Relaxed structures from a DFT study of Cl on C's site next to a vacancy of Si in SiC (P63mc); 4H polytype, on the hexagonal site of C and the quasi-cubic site of Si

They can include metastable forms, forms that only their symmetry keeps from distorting, and reference structures, such as a clean host or a free molecule. Many lattices were held, and may come from another functional. Learned potentials proposed many of the starting structures, and made any amorphous part.

A supercell with the defect (79 C, 1 Cl and 79 Si atoms, net moment 1 μB), relaxed in HSE06:
159
Lattice="-6.1558 10.6622 0 7.6948 -2.6655 -10.0772 -12.3116 -5.3311 0" pbc="T T T"
Si -0.004 -5.34 -10.053
Si -1.542 -2.671 -10.073
Si 1.529 -2.639 -10.073
Si 4.623 -2.637 -10.074
Si 0.014 -0.024 -10.075
Si -7.691 2.648 -10.075
Si 1.567 2.654 -10.072
Si 0.009 5.333 -10.059
Si -1.33 2.517 -9.968
Si -3.089 5.576 -9.971
C -6.155 -5.33 -8.195
C -3.074 -5.331 -8.191
C -7.696 -2.663 -8.191
C -4.613 -2.661 -8.191
C -1.534 -2.663 -8.184
C 1.538 -2.663 -8.185
C 4.617 -2.663 -8.189
C -9.232 0 -8.192
C -6.15 0.008 -8.196
C -3.076 0.005 -8.188
C 0 0 -8.185
C 3.076 0.002 -8.19
C -10.772 2.663 -8.191
C -7.689 2.664 -8.189
C -1.53 2.663 -8.16
C 1.542 2.665 -8.184
C -6.151 5.337 -8.175
C -3.075 5.343 -8.16
C 0.003 5.332 -8.182
C -4.604 2.686 -8.044
Si -4.614 -6.221 -7.572
Si -3.078 -3.552 -7.571
Si -0.004 -3.557 -7.55
Si -6.154 -3.548 -7.575
Si -7.68 -0.876 -7.571
Si -4.62 -0.874 -7.572
Si -1.552 -0.884 -7.559
Si 1.537 -0.887 -7.554
Si 4.616 -0.883 -7.567
Si -9.221 1.778 -7.563
Si -6.108 1.802 -7.582
Si -3.132 1.789 -7.556
Si 3.086 1.779 -7.557
Si -7.688 4.434 -7.567
Si 1.55 4.445 -7.553
Si 0.005 7.113 -7.553
Si 0.018 1.766 -7.527
Si -4.631 4.399 -7.542
Si -1.529 4.448 -7.542
Si -3.08 7.131 -7.531
C -7.706 -6.224 -5.68
C -9.234 -3.555 -5.664
C -6.158 -3.554 -5.678
C -3.079 -3.554 -5.668
C -10.775 -0.889 -5.66
C -7.697 -0.887 -5.672
C -4.618 -0.879 -5.666
C -1.54 -0.891 -5.659
C 1.533 -0.891 -5.664
C -12.315 1.777 -5.664
C -9.235 1.774 -5.67
C -6.173 1.768 -5.653
C -10.775 4.44 -5.677
C -7.688 4.437 -5.665
C -1.543 4.442 -5.656
C -6.161 7.111 -5.655
C -3.082 7.113 -5.655
C -3.056 1.766 -5.642
C 0.006 1.775 -5.647
C -4.618 4.473 -5.635
Si -6.171 -5.339 -5.083
Si -7.695 -2.657 -5.054
Si -4.62 -2.65 -5.083
Si -4.618 2.667 -5.074
Si -9.225 5.321 -5.081
Si -10.767 -2.663 -5.031
Si -1.539 -2.663 -5.044
Si -12.312 0.002 -5.032
Si -9.231 0.001 -5.043
Si -6.163 0.009 -5.046
Si -3.074 0.006 -5.038
Si -0.002 -0.004 -5.034
Si 3.071 -0.002 -5.047
Si -10.767 2.661 -5.047
Si -7.691 2.654 -5.044
Si -1.541 2.661 -5.028
Si -6.151 5.335 -5.033
Si -3.085 5.336 -5.025
Si -4.621 7.998 -5.033
Si -1.542 7.997 -5.038
C -9.242 -5.341 -3.17
C -7.692 -2.661 -3.168
C -4.621 -2.661 -3.159
C -9.234 -0.002 -3.151
C -13.862 2.664 -3.168
C -10.764 2.664 -3.169
C -4.617 2.665 -3.159
C -12.334 5.312 -3.188
C -9.232 5.323 -3.161
C -10.77 -2.668 -3.144
C -12.311 0.003 -3.145
C -6.155 -0.004 -3.148
C -3.082 -0.007 -3.142
C -0.003 -0.004 -3.147
C -7.696 2.666 -3.148
C -1.535 2.667 -3.141
C -6.166 5.33 -3.14
C -3.076 5.332 -3.141
C -7.701 7.993 -3.142
C -4.623 7.994 -3.147
Si -10.796 6.205 -2.807
Si -10.769 -4.447 -2.516
Si -7.713 -4.443 -2.541
Si -12.308 -1.773 -2.514
Si -9.23 -1.778 -2.518
Si -6.17 -1.772 -2.533
Si -3.075 -1.775 -2.528
Si -13.849 0.897 -2.505
Si -10.771 0.893 -2.512
Si -7.697 0.886 -2.527
Si -4.619 0.894 -2.527
Si -1.538 0.889 -2.521
Si -12.316 3.516 -2.491
Si -9.238 3.535 -2.532
Si -6.152 3.548 -2.526
Si -15.385 3.552 -2.521
Si -3.08 3.553 -2.522
Si -7.693 6.219 -2.527
Si -4.615 6.218 -2.52
Si -6.154 8.884 -2.517
C -12.308 3.41 -0.703
C -14.021 6.318 -0.708
C -10.787 -4.453 -0.622
C -12.306 -1.777 -0.621
C -9.228 -1.775 -0.621
C -6.162 -1.762 -0.624
C -13.867 0.874 -0.616
C -10.753 0.873 -0.619
C -7.696 0.884 -0.626
C -4.619 0.889 -0.624
C -1.539 0.888 -0.625
C -15.39 3.546 -0.63
C -9.226 3.533 -0.627
C -6.154 3.55 -0.623
C -3.081 3.545 -0.624
C -7.701 6.219 -0.621
C -4.618 6.218 -0.624
C -9.23 8.882 -0.623
C -6.162 8.877 -0.622
Cl -11.009 6.091 -0.536
Si -10.77 -2.674 -0.006
Si -12.314 0.008 -0.009
Si -16.919 2.665 -0.003
Si -13.811 2.688 -0.021
Si -10.825 2.673 -0.007
Si -4.613 2.666 -0.002
Si -1.536 2.67 -0.007
Si -3.075 5.324 -0.003
Si -6.158 10.658 -0.001
